Relaxed structures from a DFT study of a free-standing (011) film of 8 cation layers cut from monoclinic (P21/c) HfO2; with 1 NH3 taken up on each face per 37 Å² cell

They can include metastable forms, forms that only their symmetry keeps from distorting, and reference structures, such as a clean host or a free molecule. Many lattices were held, and may come from another functional. Learned potentials proposed many of the starting structures, and made any amorphous part.

A film (6 H, 16 Hf, 2 N and 32 O atoms), relaxed in r2SCAN+rVV10:
56
Lattice="5.0868 0 0 0.8486 7.3276 0 0 0 32.3" pbc="T T F"
H 2.254 4.465 7.001
O 2.59 4.411 7.892
H 4.097 6.576 8.569
H 4.007 0.693 8.722
N 3.328 0.075 9.155
O 0.706 2.792 9.713
Hf 2.155 4.345 9.789
O 1.578 6.42 9.869
Hf 1.692 1.003 10.151
O 3.042 2.531 10.461
O 3.923 4.921 10.618
Hf 5.095 6.471 11.216
Hf 4.659 3.104 11.519
O 0.124 1.057 11.593
O 1.104 4.598 11.676
O 2.532 0.195 11.831
O 3.457 3.659 13.106
O 5.688 6.478 13.29
Hf 1.308 0.647 13.428
O 0.697 2.689 13.448
Hf 1.742 4.611 13.707
O 2.917 6.18 14.257
O 3.031 1.213 14.378
Hf 4.201 2.782 14.908
O 5.262 4.704 15.19
Hf 4.629 6.74 15.231
O 0.257 0.892 15.337
O 2.493 3.743 15.498
O 3.444 7.277 16.799
O 4.831 2.801 16.96
Hf 1.308 4.28 17.067
O 5.762 6.316 17.107
Hf 0.887 0.91 17.389
O 2.058 2.479 17.919
O 3.02 4.84 18.039
Hf 4.196 6.41 18.59
O 4.392 1.004 18.849
Hf 3.781 3.046 18.869
O 5.337 4.542 19.007
O 1.632 0.032 19.191
O 2.557 3.498 20.466
O 4.835 6.422 20.621
O 4.966 2.635 20.703
Hf 0.43 0.588 20.778
Hf 0.843 4.549 21.082
O 2.014 6.099 21.681
O 2.049 1.16 21.834
Hf 3.398 2.688 22.145
O 4.36 4.599 22.427
Hf 3.784 6.674 22.508
O 4.384 0.901 22.584
N 1.761 3.616 23.142
H 1.082 2.997 23.574
H 1.84 4.442 23.729
O 3.358 6.61 24.407
H 3.694 6.577 25.299
